Relaxed structures from a DFT study of AlH3Br adsorbed on Al-terminated Al3Ti(110)

They can include metastable forms and reference structures, such as a clean host or a free molecule. Learned potentials proposed many of the starting structures, and made any amorphous part.

A slab (Al67BrH3Ti18), relaxed in rev-vdW-DF2 with the first 48 atoms held:
89
Lattice="10.842 0 0 -2.7105 12.9145 0 0 0 25" pbc="T T F"
Al 1.355 2.152 6
Al 4.066 2.152 6
Al 6.776 2.152 6
Al 9.487 2.152 6
Al -1.355 6.457 6
Al 1.355 6.457 6
Al 4.066 6.457 6
Al 6.776 6.457 6
Al -1.355 10.762 6
Al 1.355 10.762 6
Al 4.066 10.762 6
Al 6.776 10.762 6
Al 0 0 7.355
Ti 2.711 0 7.355
Al 5.421 0 7.355
Ti 8.132 0 7.355
Ti 0 4.305 7.355
Al 2.71 4.305 7.355
Ti 5.421 4.305 7.355
Al 8.132 4.305 7.355
Al 0 8.61 7.355
Ti 2.711 8.61 7.355
Al 5.421 8.61 7.355
Ti 8.131 8.61 7.355
Al 1.355 2.152 8.71
Al 4.066 2.152 8.71
Al 6.776 2.152 8.71
Al 9.487 2.152 8.71
Al -1.355 6.457 8.71
Al 1.355 6.457 8.71
Al 4.066 6.457 8.71
Al 6.776 6.457 8.71
Al -1.355 10.762 8.71
Al 1.355 10.762 8.71
Al 4.066 10.762 8.71
Al 6.776 10.762 8.71
Ti 0 0 10.066
Al 2.711 0 10.066
Ti 5.421 0 10.066
Al 8.132 0 10.066
Al 0 4.305 10.066
Ti 2.71 4.305 10.066
Al 5.421 4.305 10.066
Ti 8.132 4.305 10.066
Ti 0 8.61 10.066
Al 2.711 8.61 10.066
Ti 5.421 8.61 10.066
Al 8.131 8.61 10.066
Al 1.352 2.148 11.41
Al 9.488 2.147 11.407
Al 4.063 2.154 11.412
Al 6.776 2.151 11.406
Al 6.784 6.44 11.387
Al -1.353 6.457 11.387
Al 1.353 6.465 11.405
Al 4.07 6.46 11.418
Al -1.353 10.761 11.408
Al 1.354 10.766 11.392
Al 4.072 10.766 11.39
Al 6.779 10.767 11.403
Ti 2.701 -0.001 12.785
Ti 8.132 -0.001 12.782
Ti -0.015 4.297 12.763
Ti 5.43 4.294 12.775
Ti 2.74 8.623 12.817
Ti 8.134 8.607 12.781
Al 8.13 4.276 12.948
Al 5.465 8.552 12.853
Al 5.401 0.039 12.953
Al 10.838 -0.001 12.972
Al 2.707 4.313 12.992
Al 0.003 8.584 12.961
Al 6.797 6.435 14.03
Al 9.444 6.44 14.025
Al 1.328 10.786 14.044
Al 4.066 10.867 14.025
Al 1.348 2.155 14.065
Al 4.059 2.156 14.074
Al 6.77 2.16 14.068
Al 9.487 2.154 14.062
Al 1.261 6.359 14.124
Al 6.771 10.746 14.053
Al -1.362 10.762 14.062
Al 4.132 6.355 14.153
H 3.912 8.928 14.229
Al 2.595 8.117 15.467
H 1.45 6.83 15.821
H 3.893 6.952 15.802
Br 2.561 9.596 17.246

A slab (Al67BrH3Ti18), relaxed in rev-vdW-DF2 with the first 48 atoms held:
89
Lattice="10.842 0 0 -2.7105 12.9145 0 0 0 25" pbc="T T F"
Al 1.355 2.152 6
Al 4.066 2.152 6
Al 6.776 2.152 6
Al 9.487 2.152 6
Al -1.355 6.457 6
Al 1.355 6.457 6
Al 4.066 6.457 6
Al 6.776 6.457 6
Al -1.355 10.762 6
Al 1.355 10.762 6
Al 4.066 10.762 6
Al 6.776 10.762 6
Al 0 0 7.355
Ti 2.711 0 7.355
Al 5.421 0 7.355
Ti 8.132 0 7.355
Ti 0 4.305 7.355
Al 2.71 4.305 7.355
Ti 5.421 4.305 7.355
Al 8.132 4.305 7.355
Al 0 8.61 7.355
Ti 2.711 8.61 7.355
Al 5.421 8.61 7.355
Ti 8.131 8.61 7.355
Al 1.355 2.152 8.71
Al 4.066 2.152 8.71
Al 6.776 2.152 8.71
Al 9.487 2.152 8.71
Al -1.355 6.457 8.71
Al 1.355 6.457 8.71
Al 4.066 6.457 8.71
Al 6.776 6.457 8.71
Al -1.355 10.762 8.71
Al 1.355 10.762 8.71
Al 4.066 10.762 8.71
Al 6.776 10.762 8.71
Ti 0 0 10.066
Al 2.711 0 10.066
Ti 5.421 0 10.066
Al 8.132 0 10.066
Al 0 4.305 10.066
Ti 2.71 4.305 10.066
Al 5.421 4.305 10.066
Ti 8.132 4.305 10.066
Ti 0 8.61 10.066
Al 2.711 8.61 10.066
Ti 5.421 8.61 10.066
Al 8.131 8.61 10.066
Al 1.35 2.149 11.415
Al 4.06 2.153 11.418
Al 6.777 2.155 11.41
Al 9.485 2.155 11.413
Al 4.079 6.449 11.388
Al 6.793 6.434 11.403
Al -1.343 6.461 11.385
Al 1.365 6.468 11.424
Al -1.351 10.762 11.384
Al 1.361 10.752 11.424
Al 4.076 10.773 11.381
Al 6.785 10.774 11.401
Ti -0.006 4.322 12.794
Ti 5.425 4.295 12.783
Ti 2.778 8.62 12.754
Al 5.492 8.562 12.823
Ti 8.143 8.609 12.782
Ti -0.01 12.898 12.793
Ti 5.424 12.911 12.782
Al 0.025 8.61 12.906
Al 5.403 0.041 12.973
Al 10.837 0.011 12.965
Al 2.709 4.288 13.002
Al 8.13 4.288 12.963
Al 4.088 6.41 14.025
Al 9.454 6.451 14.025
H 4.082 8.95 14.039
Al -1.385 10.765 14.025
Al 4.074 10.858 14.023
Al 1.356 2.145 14.075
Al 4.058 2.149 14.084
Al 6.776 2.158 14.073
Al 9.491 2.156 14.07
Al 6.768 6.458 14.063
Al 6.774 10.747 14.053
Al 1.328 6.438 14.177
Al 1.322 10.789 14.181
Al 2.24 8.595 15.409
H 1.233 7.216 15.808
H 1.25 10 15.802
Br 3.869 8.632 17.07

A slab (Al67BrH3Ti18), relaxed in rev-vdW-DF2 with the first 48 atoms held:
89
Lattice="10.842 0 0 -2.7105 12.9145 0 0 0 25" pbc="T T F"
Al 1.355 2.152 6
Al 4.066 2.152 6
Al 6.776 2.152 6
Al 9.487 2.152 6
Al -1.355 6.457 6
Al 1.355 6.457 6
Al 4.066 6.457 6
Al 6.776 6.457 6
Al -1.355 10.762 6
Al 1.355 10.762 6
Al 4.066 10.762 6
Al 6.776 10.762 6
Al 0 0 7.355
Ti 2.711 0 7.355
Al 5.421 0 7.355
Ti 8.132 0 7.355
Ti 0 4.305 7.355
Al 2.71 4.305 7.355
Ti 5.421 4.305 7.355
Al 8.132 4.305 7.355
Al 0 8.61 7.355
Ti 2.711 8.61 7.355
Al 5.421 8.61 7.355
Ti 8.131 8.61 7.355
Al 1.355 2.152 8.71
Al 4.066 2.152 8.71
Al 6.776 2.152 8.71
Al 9.487 2.152 8.71
Al -1.355 6.457 8.71
Al 1.355 6.457 8.71
Al 4.066 6.457 8.71
Al 6.776 6.457 8.71
Al -1.355 10.762 8.71
Al 1.355 10.762 8.71
Al 4.066 10.762 8.71
Al 6.776 10.762 8.71
Ti 0 0 10.066
Al 2.711 0 10.066
Ti 5.421 0 10.066
Al 8.132 0 10.066
Al 0 4.305 10.066
Ti 2.71 4.305 10.066
Al 5.421 4.305 10.066
Ti 8.132 4.305 10.066
Ti 0 8.61 10.066
Al 2.711 8.61 10.066
Ti 5.421 8.61 10.066
Al 8.131 8.61 10.066
Al 1.354 2.15 11.408
Al 4.058 2.163 11.374
Al 6.774 2.157 11.413
Al 9.481 2.156 11.388
Al 6.772 6.444 11.423
Al 1.35 6.459 11.404
Al 4.061 6.458 11.381
Al 9.48 6.452 11.388
Al -1.353 10.758 11.407
Al 1.358 10.761 11.405
Al 4.07 10.761 11.412
Al 6.782 10.761 11.41
Ti -0.019 4.305 12.775
Ti 2.706 8.619 12.775
Ti 8.141 8.601 12.775
Ti 0 12.901 12.773
Ti 5.442 12.91 12.776
Al 2.659 4.333 12.885
Ti 5.373 4.301 12.872
Al 8.104 4.303 12.976
Al 0.002 8.626 12.952
Al 5.423 8.612 12.982
Al -2.697 12.895 12.965
Al 2.733 12.912 12.973
Al 4.007 2.065 13.967
Al 9.525 2.128 14.026
Al -1.321 6.467 14.026
Al 3.998 6.518 14.008
Al 6.854 2.081 14.137
Al 1.348 2.165 14.059
Al 1.34 6.466 14.06
Al -1.356 10.75 14.064
Al 1.363 10.757 14.062
Al 4.077 10.771 14.07
Al 6.783 10.757 14.066
Al 6.835 6.528 14.156
H 4.768 3.691 14.52
Al 5.604 4.791 15.687
H 6.806 6.046 15.867
Br 6.723 2.799 16.645
H 4.454 5.205 16.718

A slab (Al67BrH3Ti18), relaxed in rev-vdW-DF2 with the first 48 atoms held:
89
Lattice="10.842 0 0 -2.7105 12.9145 0 0 0 25" pbc="T T F"
Al 1.355 2.152 6
Al 4.066 2.152 6
Al 6.776 2.152 6
Al 9.487 2.152 6
Al -1.355 6.457 6
Al 1.355 6.457 6
Al 4.066 6.457 6
Al 6.776 6.457 6
Al -1.355 10.762 6
Al 1.355 10.762 6
Al 4.066 10.762 6
Al 6.776 10.762 6
Al 0 0 7.355
Ti 2.711 0 7.355
Al 5.421 0 7.355
Ti 8.132 0 7.355
Ti 0 4.305 7.355
Al 2.71 4.305 7.355
Ti 5.421 4.305 7.355
Al 8.132 4.305 7.355
Al 0 8.61 7.355
Ti 2.711 8.61 7.355
Al 5.421 8.61 7.355
Ti 8.131 8.61 7.355
Al 1.355 2.152 8.71
Al 4.066 2.152 8.71
Al 6.776 2.152 8.71
Al 9.487 2.152 8.71
Al -1.355 6.457 8.71
Al 1.355 6.457 8.71
Al 4.066 6.457 8.71
Al 6.776 6.457 8.71
Al -1.355 10.762 8.71
Al 1.355 10.762 8.71
Al 4.066 10.762 8.71
Al 6.776 10.762 8.71
Ti 0 0 10.066
Al 2.711 0 10.066
Ti 5.421 0 10.066
Al 8.132 0 10.066
Al 0 4.305 10.066
Ti 2.71 4.305 10.066
Al 5.421 4.305 10.066
Ti 8.132 4.305 10.066
Ti 0 8.61 10.066
Al 2.711 8.61 10.066
Ti 5.421 8.61 10.066
Al 8.131 8.61 10.066
Al 4.067 2.15 11.411
Al 1.359 2.153 11.413
Al 6.776 2.151 11.407
Al 9.491 2.15 11.414
Al 4.058 6.448 11.399
Al 6.768 6.45 11.382
Al 1.351 6.457 11.385
Al 9.481 6.469 11.429
Al -1.364 10.756 11.417
Al 1.342 10.756 11.38
Al 4.051 10.783 11.405
Al 6.766 10.769 11.391
Ti 8.127 0.013 12.781
Ti 0.011 4.314 12.785
Ti 5.417 4.305 12.778
Ti 2.697 8.609 12.781
Ti 8.072 8.604 12.802
Al 5.349 8.657 12.82
Ti 0.005 12.898 12.784
Al -0.022 8.599 12.938
Al 0.005 0.002 12.989
Al 5.422 0.016 12.962
Al 2.715 4.291 12.964
Al 8.152 4.27 12.967
Al 6.752 6.344 14.022
Al 1.384 6.45 14.027
Al 4.062 6.469 14.049
H 6.74 8.263 14.045
Al 1.376 10.77 14.017
Al 6.74 10.817 14.021
Al 4.06 2.147 14.068
Al 6.776 2.148 14.068
Al 1.355 2.151 14.072
Al 9.497 2.154 14.076
Al 4.065 10.761 14.066
Al -1.316 6.404 14.184
Al -1.351 10.764 14.154
Al 8.389 8.414 15.539
H -1.364 7.021 15.828
H 7.176 8.07 16.532
Br -1.136 10.187 16.694
